Relaxed structures: P63/mmc Zr(10-11) on P-6m2 TaN(10-10)

4 cells of Zr(10-11) on 9 of TaN(10-10), with [1-210] along [1-21-6]; the film is strained by +2.2% and −1.9% in the plane and −0.2% along its normal. The learned potential PET-MAD placed the film on the substrate, for up to three pairs of terminations. DFT then relaxed up to 6 Å on each side of the interface, with the rest of the substrate held and the rest of the film rigid, and the same atoms of each slab alone.

The interface (N45Ta45Zr40), relaxed in r2SCAN+rVV10:
130
Lattice="-5.7615 2.9305 0 -2.8808 -11.722 0 0 0 35.84" pbc="T T F"
Ta -2.88 -11.72 6.509
Ta -5.761 -8.79 6.509
Ta -2.88 -8.79 6.509
Ta -5.761 -5.859 6.509
Ta -2.88 -5.859 6.509
Ta -5.761 -2.929 6.509
Ta -2.88 -2.929 6.509
Ta -5.761 0.002 6.509
Ta -2.88 0.002 6.509
N -4.322 -10.255 7.343
N -7.203 -7.325 7.343
N -4.322 -7.325 7.343
N -7.203 -4.394 7.343
N -4.322 -4.394 7.343
N -1.442 -4.394 7.343
N -4.322 -1.464 7.343
N -1.442 -1.464 7.343
N -4.322 1.467 7.343
Ta -2.879 -10.256 9.027
Ta -5.76 -7.326 9.027
Ta -2.879 -7.326 9.027
Ta -5.76 -4.395 9.027
Ta -2.879 -4.396 9.027
Ta -5.76 -1.465 9.027
Ta -2.879 -1.465 9.027
Ta -5.76 1.466 9.027
Ta -2.879 1.466 9.027
N -7.205 -8.793 9.878
N -4.324 -8.793 9.878
N -7.205 -5.862 9.878
N -4.324 -5.862 9.878
N -1.443 -5.862 9.878
N -4.324 -2.932 9.878
N -1.443 -2.932 9.878
N -4.324 -0.001 9.878
N -1.443 -0.001 9.878
Ta -5.761 -8.791 11.561
Ta -2.881 -8.791 11.561
Ta -5.761 -5.861 11.561
Ta -2.881 -5.861 11.561
Ta -5.761 -2.93 11.561
Ta -2.881 -2.93 11.561
Ta -5.761 0 11.561
Ta -2.881 0 11.561
Ta 0 0 11.561
N -4.321 -10.257 12.406
N -7.202 -7.326 12.406
N -4.321 -7.326 12.406
N -7.202 -4.396 12.406
N -4.321 -4.396 12.406
N -1.44 -4.396 12.406
N -4.321 -1.465 12.406
N -1.44 -1.465 12.406
N -4.321 1.465 12.406
Ta -5.762 -10.248 14.097
Ta -2.882 -10.242 14.101
Ta -5.761 -7.318 14.119
Ta -2.883 -7.317 14.122
Ta -5.762 -4.399 14.122
Ta -2.883 -4.399 14.119
Ta -5.763 -1.474 14.1
Ta -2.883 -1.469 14.097
Ta -5.763 1.468 14.086
N -7.205 -8.785 14.926
N -1.442 -2.929 14.925
N -4.326 -0.013 14.92
N -1.44 0.02 14.921
N -4.324 -8.779 14.969
N -7.206 -5.856 14.955
N -4.322 -5.857 14.993
N -7.199 -2.928 14.956
N -4.32 -2.937 14.967
Ta -2.883 -11.718 16.618
Ta -5.766 0.01 16.619
Ta -2.888 0.014 16.61
Ta -5.784 -8.795 16.674
Ta -2.891 -8.787 16.681
Ta -5.779 -5.869 16.708
Ta -2.867 -5.842 16.71
Ta -5.76 -2.919 16.683
Ta -2.869 -2.908 16.669
N -7.236 -7.34 17.328
N -7.208 -4.392 17.325
N -1.413 -4.36 17.332
N -1.445 -1.41 17.27
N -4.338 1.425 17.266
N -4.328 -1.468 17.449
N -4.309 -10.25 17.455
N -4.34 -7.353 17.552
N -4.301 -4.361 17.565
Zr -1.518 -0.852 19.28
Zr -4.305 0.999 19.302
Zr -7.525 -7.518 19.382
Zr -4.305 -5.894 19.431
Zr -7.059 -4.356 19.373
Zr -6.757 -1.248 19.37
Zr -4.575 -8.952 19.467
Zr -4.108 -2.854 19.464
Zr -2.774 -8.357 21.834
Zr -5.643 -6.89 21.83
Zr -1.558 -2.405 21.854
Zr -4.368 -0.899 21.851
Zr -2.873 -5.21 22.117
Zr -5.757 -3.701 22.119
Zr -1.57 0.758 22.094
Zr -4.455 2.201 22.171
Zr -4.908 -8.717 24.209
Zr -7.788 -7.251 24.209
Zr -3.467 -2.856 24.209
Zr -6.348 -1.39 24.209
Zr -2.16 -7.066 24.617
Zr -5.041 -5.6 24.617
Zr -0.72 -1.205 24.617
Zr -3.601 0.261 24.617
Zr -4.099 -10.62 26.643
Zr -6.98 -9.155 26.643
Zr -2.659 -4.759 26.643
Zr -5.539 -3.294 26.643
Zr -4.375 -7.452 27.135
Zr -7.256 -5.987 27.135
Zr -2.935 -1.591 27.135
Zr -5.816 -0.126 27.135
Zr -1.849 -6.514 29.01
Zr -4.73 -5.049 29.01
Zr -0.409 -0.653 29.01
Zr -3.289 0.812 29.01
Zr -3.574 -9.278 29.392
Zr -6.455 -7.812 29.392
Zr -2.134 -3.417 29.392
Zr -5.014 -1.951 29.392

The strained slab of P63/mmc Zr(10-11) alone (Zr40), relaxed in r2SCAN+rVV10:
40
Lattice="-5.7615 2.9305 0 -2.8808 -11.722 0 0 0 23.04" pbc="T T F"
Zr -3.695 -6.273 6.526
Zr -6.576 -4.809 6.524
Zr -2.26 -0.411 6.524
Zr -5.14 1.056 6.526
Zr -5.397 -9.013 6.913
Zr -8.278 -7.549 6.914
Zr -3.955 -3.154 6.913
Zr -6.835 -1.689 6.913
Zr -2.856 -8.105 8.824
Zr -5.737 -6.639 8.824
Zr -1.414 -2.245 8.823
Zr -4.295 -0.78 8.824
Zr -4.528 -10.815 9.269
Zr -7.408 -9.349 9.27
Zr -3.088 -4.952 9.27
Zr -5.969 -3.488 9.269
Zr -5.038 -8.544 11.315
Zr -7.918 -7.079 11.315
Zr -3.597 -2.683 11.315
Zr -6.478 -1.218 11.315
Zr -2.29 -6.893 11.722
Zr -5.171 -5.428 11.722
Zr -0.85 -1.032 11.722
Zr -3.73 0.433 11.722
Zr -4.229 -10.447 13.749
Zr -7.11 -8.982 13.749
Zr -2.788 -4.586 13.749
Zr -5.669 -3.121 13.749
Zr -4.505 -7.28 14.241
Zr -7.386 -5.814 14.241
Zr -3.065 -1.419 14.241
Zr -5.946 0.047 14.241
Zr -1.979 -6.341 16.116
Zr -4.86 -4.876 16.116
Zr -0.539 -0.48 16.116
Zr -3.419 0.985 16.116
Zr -3.704 -9.105 16.498
Zr -6.584 -7.64 16.498
Zr -2.263 -3.244 16.498
Zr -5.144 -1.778 16.498
